Relaxed structures from a DFT study of Mn on Rh's site in Rh (Fm-3m)

They can include metastable forms and reference structures, such as a clean host or a free molecule. Learned potentials proposed many of the starting structures, and made any amorphous part.

A periodic cell (MnRh215, net moment 2.1 μB), relaxed in r2SCAN:
216
Lattice="0 11.4064 11.4064 11.4064 0 11.4064 11.4064 11.4064 0" pbc="T T T"
Mn 0 0 0
Rh 1.899 1.899 0
Rh 3.81 3.81 0
Rh 5.703 5.703 0
Rh 7.597 7.597 0
Rh 9.508 9.508 0
Rh 1.899 0 1.899
Rh 0 1.899 1.899
Rh 3.801 1.901 1.901
Rh 1.901 3.801 1.901
Rh 5.704 3.802 1.902
Rh 3.802 5.704 1.902
Rh 7.604 5.702 1.902
Rh 5.702 7.604 1.902
Rh 9.505 7.606 1.901
Rh 7.606 9.505 1.901
Rh 11.406 9.508 1.899
Rh 9.508 11.406 1.899
Rh 3.81 0 3.81
Rh 1.901 1.901 3.801
Rh 5.704 1.902 3.802
Rh 0 3.81 3.81
Rh 3.801 3.801 3.801
Rh 7.604 3.802 3.802
Rh 1.902 5.704 3.802
Rh 5.703 5.703 3.803
Rh 9.504 5.702 3.802
Rh 3.802 7.604 3.802
Rh 7.606 7.606 3.801
Rh 11.406 7.597 3.81
Rh 5.702 9.504 3.802
Rh 9.505 9.505 3.801
Rh 13.308 9.505 3.801
Rh 7.597 11.406 3.81
Rh 11.406 11.406 3.794
Rh 9.505 13.308 3.801
Rh 5.703 0 5.703
Rh 3.802 1.902 5.704
Rh 7.604 1.902 5.702
Rh 1.902 3.802 5.704
Rh 5.703 3.803 5.703
Rh 9.504 3.802 5.702
Rh 0 5.703 5.703
Rh 3.803 5.703 5.703
Rh 7.604 5.703 5.703
Rh 11.406 5.703 5.703
Rh 1.902 7.604 5.702
Rh 5.703 7.604 5.703
Rh 9.504 7.604 5.704
Rh 13.309 7.604 5.704
Rh 3.802 9.504 5.702
Rh 7.604 9.504 5.704
Rh 11.406 9.506 5.701
Rh 15.209 9.504 5.704
Rh 5.703 11.406 5.703
Rh 9.506 11.406 5.701
Rh 13.307 11.406 5.701
Rh 7.604 13.309 5.704
Rh 11.406 13.307 5.701
Rh 9.504 15.209 5.704
Rh 7.597 0 7.597
Rh 5.702 1.902 7.604
Rh 9.505 1.901 7.606
Rh 3.802 3.802 7.604
Rh 7.606 3.801 7.606
Rh 11.406 3.81 7.597
Rh 1.902 5.702 7.604
Rh 5.703 5.703 7.604
Rh 9.504 5.704 7.604
Rh 13.309 5.704 7.604
Rh 0 7.597 7.597
Rh 3.801 7.606 7.606
Rh 7.604 7.604 7.604
Rh 11.406 7.606 7.606
Rh 15.209 7.604 7.604
Rh 1.901 9.505 7.606
Rh 5.704 9.504 7.604
Rh 9.506 9.506 7.604
Rh 13.307 9.506 7.604
Rh 17.108 9.504 7.604
Rh 3.81 11.406 7.597
Rh 7.606 11.406 7.606
Rh 11.406 11.406 7.604
Rh 15.207 11.406 7.606
Rh 5.704 13.309 7.604
Rh 9.506 13.307 7.604
Rh 13.307 13.307 7.604
Rh 7.604 15.209 7.604
Rh 11.406 15.207 7.606
Rh 9.504 17.108 7.604
Rh 9.508 0 9.508
Rh 7.606 1.901 9.505
Rh 11.406 1.899 9.508
Rh 5.702 3.802 9.504
Rh 9.505 3.801 9.505
Rh 13.308 3.801 9.505
Rh 3.802 5.702 9.504
Rh 7.604 5.704 9.504
Rh 11.406 5.701 9.506
Rh 15.209 5.704 9.504
Rh 1.901 7.606 9.505
Rh 5.704 7.604 9.504
Rh 9.506 7.604 9.506
Rh 13.307 7.604 9.506
Rh 17.108 7.604 9.504
Rh 0 9.508 9.508
Rh 3.801 9.505 9.505
Rh 7.604 9.506 9.506
Rh 11.406 9.505 9.505
Rh 15.209 9.506 9.506
Rh 19.012 9.505 9.505
Rh 1.899 11.406 9.508
Rh 5.701 11.406 9.506
Rh 9.505 11.406 9.505
Rh 13.307 11.406 9.505
Rh 17.112 11.406 9.506
Rh 3.801 13.308 9.505
Rh 7.604 13.307 9.506
Rh 11.406 13.307 9.505
Rh 15.209 13.307 9.506
Rh 5.704 15.209 9.504
Rh 9.506 15.209 9.506
Rh 13.307 15.209 9.506
Rh 7.604 17.108 9.504
Rh 11.406 17.112 9.506
Rh 9.505 19.012 9.505
Rh 9.508 1.899 11.406
Rh 7.597 3.81 11.406
Rh 11.406 3.794 11.406
Rh 5.703 5.703 11.406
Rh 9.506 5.701 11.406
Rh 13.307 5.701 11.406
Rh 3.81 7.597 11.406
Rh 7.606 7.606 11.406
Rh 11.406 7.604 11.406
Rh 15.207 7.606 11.406
Rh 1.899 9.508 11.406
Rh 5.701 9.506 11.406
Rh 9.505 9.505 11.406
Rh 13.307 9.505 11.406
Rh 17.112 9.506 11.406
Rh 3.794 11.406 11.406
Rh 7.604 11.406 11.406
Rh 11.406 11.406 11.406
Rh 15.209 11.406 11.406
Rh 19.019 11.406 11.406
Rh 5.701 13.307 11.406
Rh 9.505 13.307 11.406
Rh 13.307 13.307 11.406
Rh 17.112 13.307 11.406
Rh 7.606 15.207 11.406
Rh 11.406 15.209 11.406
Rh 15.207 15.207 11.406
Rh 9.506 17.112 11.406
Rh 13.307 17.112 11.406
Rh 11.406 19.019 11.406
Rh 9.505 3.801 13.308
Rh 7.604 5.704 13.309
Rh 11.406 5.701 13.307
Rh 5.704 7.604 13.309
Rh 9.506 7.604 13.307
Rh 13.307 7.604 13.307
Rh 3.801 9.505 13.308
Rh 7.604 9.506 13.307
Rh 11.406 9.505 13.307
Rh 15.209 9.506 13.307
Rh 5.701 11.406 13.307
Rh 9.505 11.406 13.307
Rh 13.307 11.406 13.307
Rh 17.112 11.406 13.307
Rh 7.604 13.307 13.307
Rh 11.406 13.307 13.307
Rh 15.209 13.307 13.307
Rh 19.012 13.308 13.308
Rh 9.506 15.209 13.307
Rh 13.307 15.209 13.307
Rh 17.108 15.209 13.309
Rh 11.406 17.112 13.307
Rh 15.209 17.108 13.309
Rh 13.308 19.012 13.308
Rh 9.504 5.704 15.209
Rh 7.604 7.604 15.209
Rh 11.406 7.606 15.207
Rh 5.704 9.504 15.209
Rh 9.506 9.506 15.209
Rh 13.307 9.506 15.209
Rh 7.606 11.406 15.207
Rh 11.406 11.406 15.209
Rh 15.207 11.406 15.207
Rh 9.506 13.307 15.209
Rh 13.307 13.307 15.209
Rh 17.108 13.309 15.209
Rh 11.406 15.207 15.207
Rh 15.209 15.209 15.209
Rh 19.012 15.207 15.207
Rh 13.309 17.108 15.209
Rh 17.11 17.11 15.209
Rh 15.207 19.012 15.207
Rh 9.504 7.604 17.108
Rh 7.604 9.504 17.108
Rh 11.406 9.506 17.112
Rh 9.506 11.406 17.112
Rh 13.307 11.406 17.112
Rh 11.406 13.307 17.112
Rh 15.209 13.309 17.108
Rh 13.309 15.209 17.108
Rh 17.11 15.209 17.11
Rh 15.209 17.11 17.11
Rh 19.01 17.11 17.11
Rh 17.11 19.01 17.11
Rh 9.505 9.505 19.012
Rh 11.406 11.406 19.019
Rh 13.308 13.308 19.012
Rh 15.207 15.207 19.012
Rh 17.11 17.11 19.01
Rh 19.012 19.012 19.012
